Relaxed structures from a DFT study of these cases:
- a 2-atom Ni cluster on monolayer 1T-HfS2
- a single Ni adatom on monolayer 1T-HfS2
- a 3-atom Ni cluster on monolayer 1T-HfS2
- a 4-atom Ni cluster on monolayer 1T-HfS2
- a 5-atom Ni cluster on monolayer 1T-HfS2
- a 6-atom Ni cluster on monolayer 1T-HfS2

They can include metastable forms and reference structures, such as a clean host or a free molecule. Learned potentials proposed many of the starting structures, and made any amorphous part.

A slab (Hf16Ni5S32, net moment 2 μB), relaxed in rev-vdW-DF2:
53
Lattice="14.5171 0 0 7.2586 12.5722 0 0 0 21.3752" pbc="T T F"
S 3.561 2.052 1.883
S 7.324 2.062 1.948
S 9.113 5.246 1.902
S 5.425 5.292 1.919
S 10.885 2.059 1.968
S 14.495 2.07 1.966
S 12.723 5.249 1.962
S 16.327 5.253 1.969
S 7.226 8.412 1.987
S 10.899 8.399 1.969
S 14.552 8.401 2.015
S 9.036 11.513 1.981
S 12.717 11.516 1.969
S 18.167 8.402 2.07
S 16.359 11.525 2.059
S 19.935 11.516 2.059
Hf 5.404 3.118 3.218
Hf 7.312 6.267 3.333
Hf 16.322 3.137 3.398
Hf 9.102 3.199 3.395
Hf 12.706 3.153 3.385
Hf 10.896 6.298 3.396
Hf 14.516 6.291 3.435
Hf 18.128 6.261 3.43
Hf 9.078 9.413 3.424
Hf 12.702 9.425 3.438
Hf 7.26 12.567 3.447
Hf 10.881 12.561 3.408
Hf 14.495 12.564 3.417
Hf 10.896 0.012 3.507
Hf 5.466 9.431 3.522
Hf 16.337 9.432 3.521
S 5.416 1.085 4.804
S 3.642 4.149 4.81
S 7.052 4.103 4.819
S 1.829 1.058 4.868
S 14.529 4.179 4.861
S 12.702 7.337 4.884
S 16.334 7.302 4.915
S 9.064 7.421 4.922
S 7.287 10.483 4.922
S 10.894 10.492 4.872
S 14.493 10.49 4.912
S 8.979 1.038 5.041
S 12.755 1.04 4.967
S 11.049 4.257 4.965
S 5.455 7.287 4.961
S 18.151 10.488 4.966
Ni 10.887 2.132 5.318
Ni 9.307 5.356 5.457
Ni 8.591 3.055 5.94
Ni 7.06 6.028 5.914
Ni 8.345 4.814 7.474

A slab (Hf16Ni6S32), relaxed in r2SCAN+rVV10:
54
Lattice="14.534 0 0 7.267 12.5868 0 0 0 21.4" pbc="T T F"
S 3.634 2.137 1.919
S 7.226 2.109 1.861
S 9.07 5.305 1.943
S 12.7 11.485 1.901
S 10.94 2.034 1.993
S 14.552 2.083 1.99
S 12.726 5.25 1.97
S 16.367 5.248 1.976
S 5.451 5.252 1.997
S 7.263 8.391 2.02
S 10.901 8.425 2.005
S 14.549 8.425 2.007
S 18.163 8.396 2.025
S 9.047 11.516 2.013
S 16.383 11.542 2.045
S 19.952 11.538 2.05
Hf 9.081 3.164 3.172
Hf 3.628 0.016 3.267
Hf 7.209 0.016 3.26
Hf 14.491 0.004 3.437
Hf 5.447 3.153 3.416
Hf 12.742 3.158 3.416
Hf 16.346 3.159 3.403
Hf 3.635 6.288 3.428
Hf 7.232 6.279 3.45
Hf 10.91 6.313 3.409
Hf 14.545 6.295 3.408
Hf 12.714 9.42 3.436
Hf 5.46 9.437 3.47
Hf 9.059 9.403 3.451
Hf 16.355 9.425 3.466
Hf 18.15 12.571 3.546
S 12.724 1.1 4.89
S 3.638 4.242 4.91
S 10.979 4.247 4.857
S 14.549 4.219 4.854
S 5.436 7.335 4.894
S 9.092 7.297 4.862
S 12.731 7.316 4.854
S 16.353 7.321 4.873
S 18.183 10.445 4.932
S 7.266 10.488 4.893
S 1.672 1.091 4.97
S 5.413 1.053 4.976
S 7.29 4.262 4.953
S 14.539 10.329 5.019
S 10.87 10.356 4.994
S 9.291 1.154 5.099
Ni 3.596 2.12 5.231
Ni 7.225 2.059 5.195
Ni 12.739 11.543 5.24
Ni 9.205 3.285 5.584
Ni 15.143 12.276 5.594
Ni 10.426 12.323 5.663

A slab (Hf16Ni6S32), relaxed in r2SCAN+rVV10:
54
Lattice="14.534 0 0 7.267 12.5868 0 0 0 21.4" pbc="T T F"
S 3.614 2.139 1.946
S 7.302 2.163 1.934
S 12.672 5.226 1.935
S 10.822 8.339 1.925
S 14.61 8.385 1.943
S 10.909 2.094 1.989
S 14.519 2.096 1.991
S 5.451 5.249 1.956
S 9.098 5.249 1.974
S 16.35 5.246 1.984
S 7.267 8.413 1.987
S 18.145 8.41 2.019
S 9.042 11.511 1.988
S 16.395 11.495 2.01
S 19.983 11.535 1.991
S 12.72 11.515 2.081
Hf 12.694 9.276 3.245
Hf 7.419 0.139 3.322
Hf 14.495 6.264 3.295
Hf 10.925 -0.001 3.438
Hf 3.501 0.096 3.35
Hf 5.444 3.149 3.437
Hf 12.705 3.13 3.415
Hf 9.112 3.199 3.411
Hf 16.335 3.158 3.404
Hf 3.671 6.306 3.401
Hf 7.261 6.289 3.373
Hf 10.89 6.281 3.448
Hf 5.449 9.426 3.429
Hf 21.776 12.585 3.437
Hf 9.053 9.442 3.474
Hf 16.375 9.447 3.542
Ni 12.755 11.582 4.36
S 3.633 4.197 4.838
S 7.271 4.209 4.841
S 12.714 1.047 4.884
S 1.79 1.058 4.875
S 5.461 1.138 4.863
S 9.105 1.074 4.873
S 10.864 4.145 4.932
S 5.467 7.331 4.855
S 8.982 7.28 4.907
S 7.244 10.494 4.888
S 18.216 10.514 4.906
S 14.566 4.03 4.972
S 16.534 7.33 5.01
S 12.674 7.338 5.104
S 10.79 10.549 5.06
S 14.642 10.51 5.097
Ni 10.777 8.335 5.241
Ni 14.586 8.291 5.245
Ni 12.709 5.21 5.259
Ni 15.025 5.965 5.672
Ni 12.69 9.67 5.743

A slab (Hf16Ni6S32), relaxed in r2SCAN+rVV10:
54
Lattice="14.534 0 0 7.267 12.5868 0 0 0 21.4" pbc="T T F"
S 3.633 2.054 1.905
S 5.48 5.275 1.895
S 16.321 5.274 1.893
S 7.302 2.081 2.012
S 10.9 2.099 2.036
S 14.497 2.081 2.009
S 9.084 5.24 2.025
S 12.716 5.24 2.023
S 7.273 8.39 2.002
S 10.901 8.383 2.012
S 14.528 8.392 2.002
S 18.168 8.447 1.952
S 9.08 11.544 2.017
S 12.721 11.545 2.02
S 16.358 11.542 2.014
S 19.975 11.541 2.014
Hf 1.826 3.161 3.283
Hf 5.441 3.162 3.281
Hf 18.166 6.328 3.307
Hf 7.267 6.3 3.435
Hf 14.535 6.299 3.432
Hf 5.45 9.435 3.423
Hf 9.083 9.436 3.446
Hf 12.72 9.437 3.447
Hf 16.353 9.435 3.422
Hf 7.255 12.561 3.439
Hf 10.901 12.572 3.439
Hf 14.548 12.561 3.443
Hf 10.902 -0.001 3.485
Hf 9.101 3.155 3.457
Hf 12.704 3.155 3.457
Hf 10.902 6.299 3.463
S 3.632 4.255 4.774
S 9.079 1.048 4.896
S 12.723 1.047 4.895
S 10.901 4.208 4.903
S 9.076 7.348 4.891
S 12.726 7.347 4.89
S 5.425 7.391 4.896
S 16.375 7.393 4.895
S 7.259 10.47 4.879
S 10.9 10.473 4.884
S 14.542 10.469 4.881
S 18.168 10.478 4.883
S 1.761 0.945 4.975
S 5.502 0.942 4.979
S 7.363 4.216 4.984
S 14.436 4.218 4.984
Ni 3.632 2.001 5.291
Ni 5.439 5.279 5.27
Ni 16.359 5.281 5.268
Ni 5.821 2.931 5.768
Ni 15.976 2.932 5.77
Ni 3.63 3.924 6.738

A slab (Hf16Ni6S32), relaxed in r2SCAN+rVV10:
54
Lattice="14.534 0 0 7.267 12.5868 0 0 0 21.4" pbc="T T F"
S 7.379 2.049 1.772
S 12.815 11.465 1.771
S 5.39 5.297 1.904
S 9.111 5.254 1.902
S 7.238 8.407 1.922
S 10.905 8.362 1.902
S 16.367 11.528 1.921
S 9.007 11.563 1.903
S 10.979 2.108 1.961
S 12.786 5.206 2.023
S 14.564 8.318 1.96
S 18.176 8.366 2.015
S 20.01 11.543 2.014
S 3.528 2.158 2.085
S 14.711 2.135 2.248
S 16.407 5.074 2.251
Hf 5.606 3.135 3.099
Hf 10.988 12.457 3.097
Hf 9.145 3.155 3.307
Hf 7.275 6.308 3.326
Hf 9.075 9.426 3.326
Hf 12.741 9.382 3.307
Hf 14.559 12.572 3.342
Hf 10.879 0.001 3.378
Hf 10.918 6.283 3.369
Hf 5.454 9.439 3.425
Hf 16.34 9.456 3.377
Hf 14.486 0.013 3.501
Hf 12.77 3.134 3.498
Hf 14.571 6.253 3.5
Hf 18.133 6.328 3.503
Hf 1.969 3.059 3.98
S 5.46 1.043 4.848
S 9.111 1.024 4.848
S 7.337 4.249 4.822
S 10.859 4.202 4.833
S 9.087 7.341 4.784
S 12.69 7.376 4.834
S 10.889 10.401 4.821
S 14.568 10.478 4.847
S 18.156 10.495 4.826
S 12.618 1.032 4.895
S 5.521 7.383 4.909
S 16.316 7.437 4.897
S 7.267 10.41 4.908
S 14.453 4.242 5.037
Ni 7.275 2.149 5.107
Ni 5.436 5.178 5.126
Ni 12.675 11.505 5.106
Ni 9.134 11.585 5.126
Ni 3.373 0.883 5.358
Ni 4.552 2.932 5.357
S 1.28 1.092 5.491
S 3.328 4.641 5.492

A slab (Hf16Ni6S32), relaxed in PBEsol:
54
Lattice="14.3895 0 0 7.1948 12.4617 0 0 0 21.1873" pbc="T T F"
S 3.566 2.119 1.884
S 10.804 2.074 1.943
S 7.24 2.151 1.866
S 5.399 5.205 1.878
S 9.021 5.204 1.928
S 12.548 5.176 1.915
S 16.18 5.194 1.936
S 10.721 8.248 1.907
S 7.199 8.341 1.935
S 14.46 8.294 1.921
S 8.949 11.395 1.946
S 19.782 11.422 1.946
S 14.37 2.074 1.95
S 17.96 8.334 1.963
S 16.236 11.38 1.963
S 12.594 11.386 2.086
Hf 3.457 0.11 3.315
Hf 7.35 0.158 3.276
Hf 3.645 6.244 3.346
Hf 7.187 6.227 3.321
Hf 14.359 6.192 3.278
Hf 12.568 9.17 3.255
Hf 5.391 3.13 3.368
Hf 12.573 3.087 3.385
Hf 16.176 3.128 3.366
Hf 9.022 3.171 3.371
Hf 10.78 6.214 3.431
Hf 5.394 9.333 3.39
Hf 8.952 9.351 3.443
Hf 18.01 12.458 3.405
Hf 21.556 12.46 3.402
Hf 16.222 9.355 3.501
Ni 12.629 11.473 4.377
S 5.41 1.148 4.809
S 9.008 1.065 4.847
S 3.603 4.16 4.792
S 7.192 4.172 4.799
S 5.411 7.253 4.817
S 1.77 1.048 4.853
S 12.587 1.033 4.865
S 10.745 4.089 4.915
S 8.877 7.199 4.879
S 7.166 10.387 4.866
S 18.037 10.41 4.884
S 14.431 3.976 4.962
S 16.384 7.242 4.982
S 10.687 10.448 5.041
S 12.551 7.262 5.145
S 14.492 10.404 5.066
Ni 12.584 5.135 5.247
Ni 14.461 8.207 5.227
Ni 10.656 8.254 5.231
Ni 14.882 5.897 5.676
Ni 12.565 9.566 5.775

A slab (Hf16Ni6S32), relaxed in rev-vdW-DF2:
54
Lattice="14.5171 0 0 7.2586 12.5722 0 0 0 21.3752" pbc="T T F"
S 3.603 2.139 1.902
S 7.292 2.19 1.861
S 12.656 5.217 1.931
S 5.435 5.268 1.914
S 9.092 5.257 1.94
S 10.817 8.329 1.939
S 10.899 2.086 1.957
S 14.501 2.087 1.971
S 16.321 5.252 1.978
S 7.264 8.418 1.971
S 14.589 8.372 1.974
S 18.112 8.405 2.017
S 9.034 11.49 1.978
S 16.375 11.46 1.996
S 19.96 11.519 1.975
S 12.705 11.477 2.072
Hf 3.507 0.106 3.332
Hf 7.41 0.183 3.253
Hf 14.462 6.243 3.322
Hf 7.248 6.285 3.349
Hf 12.677 9.256 3.302
Hf 12.683 3.109 3.402
Hf 5.435 3.166 3.392
Hf 9.104 3.208 3.38
Hf 16.322 3.157 3.387
Hf 3.666 6.305 3.404
Hf 5.442 9.416 3.429
Hf 18.165 12.561 3.43
Hf 21.757 12.567 3.436
Hf 10.874 6.27 3.454
Hf 9.043 9.43 3.488
Hf 16.351 9.427 3.576
Ni 12.781 11.585 4.367
S 5.468 1.168 4.836
S 3.639 4.186 4.832
S 7.26 4.208 4.821
S 12.695 1.041 4.891
S 1.8 1.054 4.877
S 9.071 1.072 4.852
S 10.827 4.109 4.94
S 5.468 7.319 4.863
S 8.963 7.261 4.919
S 7.233 10.482 4.906
S 18.205 10.512 4.927
S 14.56 3.989 4.988
S 12.653 7.287 5.123
S 16.552 7.331 5.069
S 10.77 10.555 5.082
S 14.65 10.5 5.151
Ni 12.695 5.152 5.287
Ni 10.772 8.324 5.29
Ni 14.554 8.264 5.304
Ni 15.065 5.919 5.713
Ni 12.671 9.725 5.828

A slab (Hf16Ni6S32), relaxed in PBEsol:
54
Lattice="14.3895 0 0 7.1948 12.4617 0 0 0 21.1873" pbc="T T F"
S 3.597 2.038 1.867
S 5.427 5.222 1.864
S 16.157 5.221 1.864
S 17.987 8.354 1.907
S 7.234 2.064 1.967
S 10.793 2.086 1.992
S 14.35 2.064 1.968
S 8.992 5.19 1.986
S 12.593 5.19 1.987
S 7.202 8.303 1.956
S 10.792 8.298 1.967
S 14.382 8.303 1.956
S 8.991 11.432 1.97
S 12.592 11.432 1.97
S 16.2 11.426 1.959
S 19.774 11.427 1.959
Hf 5.392 3.128 3.255
Hf 16.193 3.128 3.256
Hf 17.987 6.262 3.287
Hf 9.011 3.125 3.427
Hf 12.573 3.124 3.428
Hf 7.195 6.24 3.405
Hf 10.792 6.238 3.432
Hf 14.389 6.24 3.406
Hf 5.394 9.341 3.38
Hf 8.991 9.343 3.407
Hf 12.593 9.343 3.407
Hf 16.191 9.341 3.38
Hf 7.178 12.433 3.397
Hf 10.792 12.443 3.399
Hf 14.407 12.433 3.396
Hf 17.987 12.46 3.443
S 3.597 4.192 4.757
S 7.186 10.366 4.847
S 14.398 10.366 4.846
S 17.987 10.376 4.85
S 8.988 1.033 4.863
S 12.595 1.033 4.864
S 10.792 4.17 4.882
S 5.37 7.332 4.874
S 8.987 7.279 4.867
S 12.598 7.279 4.867
S 16.215 7.332 4.874
S 10.792 10.369 4.853
S 1.735 0.926 4.954
S 5.459 0.927 4.952
S 7.299 4.177 4.973
S 14.285 4.177 4.974
Ni 3.597 1.985 5.245
Ni 5.387 5.234 5.251
Ni 16.198 5.234 5.251
Ni 5.787 2.889 5.761
Ni 15.797 2.889 5.762
Ni 3.598 3.89 6.727

A slab (Hf16Ni6S32), relaxed in rev-vdW-DF2:
54
Lattice="14.5171 0 0 7.2586 12.5722 0 0 0 21.3752" pbc="T T F"
S 3.629 2.061 1.909
S 5.471 5.263 1.902
S 16.305 5.263 1.902
S 18.146 8.423 1.931
S 7.288 2.085 1.993
S 10.888 2.099 2.005
S 14.488 2.085 1.993
S 9.071 5.24 2.007
S 12.705 5.24 2.008
S 7.268 8.376 1.982
S 10.888 8.373 1.994
S 14.508 8.375 1.982
S 9.075 11.532 1.997
S 12.7 11.532 1.997
S 16.342 11.528 1.978
S 19.951 11.528 1.979
Hf 5.44 3.153 3.304
Hf 16.336 3.154 3.303
Hf 18.147 6.321 3.325
Hf 9.093 3.151 3.442
Hf 12.682 3.151 3.442
Hf 7.258 6.295 3.438
Hf 14.517 6.295 3.438
Hf 5.443 9.427 3.403
Hf 9.072 9.426 3.44
Hf 12.704 9.426 3.44
Hf 16.333 9.427 3.403
Hf 7.241 12.542 3.421
Hf 14.535 12.542 3.42
Hf 10.888 12.556 3.439
Hf 10.888 6.293 3.462
Hf 18.146 12.571 3.471
S 3.629 4.243 4.81
S 9.071 1.043 4.89
S 12.705 1.043 4.891
S 10.888 4.202 4.907
S 9.068 7.343 4.902
S 12.708 7.343 4.903
S 5.421 7.404 4.91
S 16.355 7.404 4.91
S 7.247 10.459 4.879
S 10.888 10.458 4.893
S 14.529 10.46 4.879
S 18.146 10.469 4.878
S 1.748 0.925 4.99
S 5.51 0.926 4.989
S 7.381 4.212 5.005
S 14.394 4.212 5.005
Ni 3.629 2.004 5.31
Ni 5.448 5.28 5.306
Ni 16.328 5.28 5.306
Ni 5.856 2.907 5.821
Ni 15.92 2.907 5.82
Ni 3.63 3.923 6.805
